Relaxed crystal structures

MoTe2 (C2/m), relaxed in PBEsol:
{"group": "C2/m", "cell": {"a": 14.55, "b": 3.404, "c": 6.31, "beta": 102.38}, "sites": [["Mo", "4i", 0.2561, 0.5, 0.1841], ["Te", "4i", 0.3529, 0.5, 0.6193], ["Te", "4i", 0.3947, 0, 0.1511]]}
